Relaxed surfaces of Ag2MgGeSe4 (I-4)

Miller indices refer to the conventional cell with roughly a = 6.0 Å, c = 11.2 Å. A slab's termination, or an adsorbate's site, needn't be the most stable one. Unless it was free, the lattice is the bulk crystal's, which may come from another functional.

A (101) slab (6 Ag, 3 Ge, 3 Mg and 12 Se atoms), relaxed in r2SCAN+rVV10 with the first 10 atoms held:
24
Lattice="5.997 0 0 -2.9985 6.4018 0 0 0 29.4752" pbc="T T F"
Ag 0 6.092 11.678
Se -1.598 4.121 12.498
Mg 0 2.188 13.003
Se 4.646 0.14 13.726
Ge 2.998 4.687 14.327
Se 1.598 2.855 14.885
Ag 2.998 0.784 15.652
Se -1.648 5.23 16.2
Ag 0 3.283 16.977
Se 4.399 1.312 17.797
Se 1.405 0.343 7.251
Se 4.683 2.692 8.197
Mg -0.257 4.983 8.383
Ge 0.08 0.982 9.011
Se 1.753 5.528 9.808
Ag 3.239 3.37 10.187
Se 1.368 1.65 10.941
Mg 3.003 5.77 18.255
Se 1.664 3.702 19.021
Ge 3.02 1.841 19.649
Se -1.282 6.28 20.143
Ag -0.318 3.83 20.585
Ag -0.138 1.037 21.274
Se 3.888 2.44 21.779

A (110) slab (12 Ag, 6 Ge, 6 Mg and 24 Se atoms), relaxed in r2SCAN+rVV10 with the first 24 atoms held:
48
Lattice="8.481 0 0 0 11.3122 0 0 0 27.1215" pbc="T T F"
Se 6.396 1.471 11.266
Se 2.156 7.127 11.266
Mg 0 0 11.44
Ag 4.24 0 11.44
Ag 0 5.656 11.44
Mg 4.24 5.656 11.44
Se 2.085 1.471 11.615
Se 6.325 7.127 11.615
Se 4.066 4.185 13.525
Se 8.306 9.841 13.525
Ge 2.12 2.828 13.561
Ag 6.361 2.828 13.561
Se 0.175 4.185 13.596
Ag 2.12 8.484 13.561
Ge 6.361 8.484 13.561
Se 4.415 9.841 13.596
Se 2.156 1.471 15.506
Se 6.396 7.127 15.506
Ag 0 0 15.681
Mg 4.24 0 15.681
Mg 0 5.656 15.681
Ag 4.24 5.656 15.681
Se 6.325 1.471 15.856
Se 2.085 7.127 15.856
Se 5.948 1.631 7.378
Se 2.029 7.103 7.464
Ag 7.305 11.093 8.224
Mg 8.462 6.758 8.854
Se 3.803 10.308 8.958
Se 8.221 4.231 9.151
Se 4.437 4.473 9.217
Ge 2.326 8.531 9.237
Ge 6.193 2.873 9.294
Se 0.002 9.41 9.597
Ag 2.149 3.46 9.849
Ag 5.678 9.092 10.075
Ag 2.803 3.436 17.047
Ag 6.332 9.116 17.272
Se 8.479 3.754 17.525
Ge 2.288 8.529 17.827
Ge 6.155 2.875 17.885
Se 4.044 10.13 17.905
Se 0.26 9.887 17.971
Se 4.678 4.652 18.164
Mg 0.019 1.101 18.268
Ag 1.176 5.436 18.897
Se 6.452 1.447 19.657
Se 2.533 7.287 19.744

A (101) slab (12 Ag, 6 Ge, 6 Mg and 24 Se atoms), relaxed in r2SCAN+rVV10 with the first 22 atoms held:
48
Lattice="7.0692 0 0 -1.9818 10.8615 0 0 0 30.2954" pbc="T T F"
Se 3.453 3.513 11.722
Se -1.072 8.944 11.722
Ag 0.991 2.847 12.498
Ag 3.535 8.278 12.498
Se -0.116 5.13 13.319
Se 2.428 10.561 13.319
Mg 4.526 4.503 13.823
Mg 0 9.933 13.823
Se 0.7 1.164 14.546
Se 3.244 6.594 14.546
Ge 5.516 0.727 15.148
Ge 0.991 6.158 15.148
Se 4.452 2.773 15.705
Se -0.074 8.203 15.705
Ag 1.982 2.383 16.472
Ag 4.526 7.814 16.472
Se 0.91 4.705 17.021
Se 3.453 10.135 17.021
Ag 5.516 4.038 17.797
Ag 0.991 9.469 17.797
Se 1.866 0.891 18.617
Se 4.409 6.321 18.617
Se 2.222 4.344 8.037
Se 4.968 9.493 7.992
Ag 3.106 2.104 8.543
Se 5.571 5.585 8.977
Se 1.278 10.565 9.032
Mg 0.181 3.751 9.433
Mg 3.212 9.005 9.645
Ge -0.972 10.351 9.797
Ge 3.485 5.08 9.919
Se -0.124 1.506 10.507
Se 2.233 6.954 10.631
Ag 4.341 1.109 11.066
Ag -0.376 6.476 11.117
Mg 6.535 0.223 19.173
Mg 2.034 5.636 19.215
Se 5.255 2.326 19.78
Se 0.64 7.718 19.751
Ge 2.992 1.983 20.477
Ge 5.484 7.216 20.554
Se 4.273 9.27 20.962
Se 2.032 4.01 21.144
Ag -0.533 4.062 21.204
Ag 1.636 9.437 21.313
Ag -0.942 10.49 22.04
Se 5.421 5.994 22.443
Se 3.172 0.786 22.51

A (001) slab (6 Ag, 3 Ge, 3 Mg and 12 Se atoms), relaxed in r2SCAN+rVV10 with the first 10 atoms held:
24
Lattice="5.997 0 0 0 5.997 0 0 0 31.3683" pbc="T T F"
Mg 0 0 12.856
Ag 2.998 2.998 12.856
Se 1.351 1.598 14.327
Se 4.646 4.399 14.327
Ag 2.998 0 15.684
Ge 0 2.998 15.684
Se 4.596 1.648 17.041
Se 1.401 4.349 17.041
Ag 0 0 18.512
Mg 2.998 2.998 18.512
Ag 0 0 8.517
Se 1.906 1.553 8.654
Se 4.091 4.444 8.654
Ag 0 2.998 9.833
Ge 2.998 0 10.041
Se 4.424 1.357 11.437
Se 1.573 4.639 11.437
Se 1.62 1.394 20.088
Se 4.377 4.603 20.088
Ge 2.998 0 21.563
Ag 0 2.998 21.584
Mg 0 0 21.681
Se 4.333 1.367 22.941
Se 1.664 4.63 22.941

A (103) slab (16 Ag, 8 Ge, 8 Mg and 32 Se atoms), relaxed in r2SCAN+rVV10 with the first 22 atoms held:
64
Lattice="11.0409 0 0 3.2573 11.5432 0 0 0 27.1686" pbc="T T F"
Se 6.454 2.955 11.717
Se 8.083 8.726 11.717
Ag 8.058 0.842 11.988
Ag 9.687 6.613 11.988
Se 10.503 1.864 12.286
Se 12.132 7.636 12.286
Ag 2.538 5.515 12.786
Ag 4.166 11.287 12.786
Se 3.386 0.5 13.154
Se 5.014 6.271 13.154
Ge 6.43 4.417 13.584
Ge 8.058 10.188 13.584
Se 8.633 5.199 13.988
Se 10.261 10.97 13.988
Mg 10.321 3.319 14.382
Mg 11.95 9.09 14.382
Se 1.569 4.333 14.909
Se 3.197 10.105 14.909
Ag 3.172 2.22 15.18
Ag 4.801 7.992 15.18
Se 5.617 3.243 15.479
Se 7.246 9.014 15.479
Se 7.372 2.475 7.272
Se 8.131 7.745 7.791
Ge 5.123 2.716 8.016
Se 11.319 1.747 8.443
Se 12.742 7.671 8.369
Mg 8.89 1.071 8.691
Mg 10.313 6.926 8.829
Se 6.388 6.472 8.876
Se 4.533 0.498 8.981
Ag 7.242 4.023 9.429
Ag 8.938 9.635 9.364
Ag 1.996 0.016 9.451
Ag 2.592 5.646 9.477
Se 11.323 10.632 10.01
Se 9.756 4.791 10.056
Ge 11.313 3.029 10.406
Ge 12.925 8.902 10.414
Se 4.141 9.554 10.755
Se 2.52 3.641 10.913
Mg 5.87 7.603 11.128
Mg 4.289 1.724 11.181
Ag 8.338 6.638 16.138
Ag 6.736 0.915 16.181
Se 9.405 1.704 16.157
Se 10.952 7.576 16.165
Ge 12.513 5.883 16.764
Ge 14.223 11.527 16.807
Se 3.641 6.699 17.145
Se 2.152 0.734 17.156
Mg 5.401 4.9 17.607
Ag 10.259 3.428 17.719
Ag 11.304 9.626 17.698
Mg 6.968 10.249 17.711
Se 9.278 11.171 18.342
Ag 2.21 2.973 18.414
Se 7.435 6.233 18.467
Ag 4.225 8.83 18.642
Ge 6.704 1.919 18.826
Se 11.763 5.036 18.826
Se 13.446 10.603 18.784
Se 4.693 3.102 19.253
Se 6.569 8.3 19.374
